SrAuNi4 (P-6m2)

SrAuNi4 was derived from SrPtCu4 (P-6m2; itself a constructed crystal) by replacing Cu by Ni, then replacing Pt by Au.

Method
r2SCAN: meta-GGA DFT (VASP), gave the structure
PBEsol: plane-wave DFT (VASP), relaxed for itself
PET-OMat-S: machine-learned potential, relaxed for itself

Computing times, on virtual CPUs of a shared Intel Xeon server
Method | k-points | One run
r2SCAN (VASP) | 9×9×10 | not given
r2SCAN (GPAW) | 9×9×10 | 4.6 min on 8 CPUs
PBEsol (VASP) | 9×9×10 | not given
OFR2 (VASP) | 9×9×10 | not given
PET-OMat-S | n/a | under 1 s on 1 CPU
PBEsol+DMFT (w2dynamics) | 14×12×12 | not given
One run is the wall time to compute the 6-atom cell from scratch, at fixed geometry with those k-points, plus any analysis of its bands, orbitals and charges, which differs between methods. DMFT's k-points and times are for primitive cells, which can have fewer atoms, and one run covers its bands and all the iterations of its loop.

r2SCAN tends to overstate a metal's moments. Bulk SrAuNi4 was computed with parallel spins. At its relaxed geometry under PBEsol, the lower of two antiparallel starts ends within 15 meV per magnetic atom, so the true order is left open. That test may not hold for r2SCAN, which finds much larger moments.

Structure
data_SrAuNi4
_symmetry_space_group_name_H-M 'P-6m2'
_symmetry_Int_Tables_number 187
_cell_length_a 5.213
_cell_length_b 5.213
_cell_length_c 4.006
_cell_angle_alpha 90
_cell_angle_beta 90
_cell_angle_gamma 120
loop_
_atom_site_label
_atom_site_fract_x
_atom_site_fract_y
_atom_site_fract_z
Ni1 0.6667 0.3333 0
Ni2 0.5107 0.0213 0.5
Sr1 0 0 0
Au1 0.3333 0.6667 0

Properties
Formation energy (eV/atom): r2SCAN gives −0.082, PBEsol gives −0.080, PET-OMat-S gives −0.102
Spin moment per atom (μB): r2SCAN gives 0.33, PBEsol gives 0.27
Volume per atom (Å³): r2SCAN gives 15.72, PBEsol gives 15.31, PET-OMat-S gives 15.98
Bulk modulus (GPa): PET-OMat-S gives 108

It has no band gap in r2SCAN, and the states at the Fermi level are mainly Ni d. Dynamical mean-field theory (PBEsol+DMFT in w2dynamics; U = 8.5 eV and J = 0.93 eV on Ni d) describes the paramagnet at 600 K. Such results depend on U and J. The paramagnet is a Fermi liquid. It has a mass enhancement of 2.5 and no large unscreened d moment.

Stability
At 0 K, PET-OMat-S finds no imaginary vibration in a supercell of 48 atoms.